Relaxed crystal structures

AgAl3As2Te2 (C2), relaxed in r2SCAN+rVV10:
{"group": "C2", "cell": {"a": 13.346, "b": 5.963, "c": 5.957, "beta": 117.66}, "sites": [["Ag", "2a", 0, 0.035, 0], ["Al", "2b", 0, 0.4528, 0.5], ["Al", "4c", 0.2502, 0.49, 0.2152], ["As", "4c", 0.1294, 0.2456, 0.8686], ["Te", "4c", 0.1256, 0.7285, 0.3813]]}
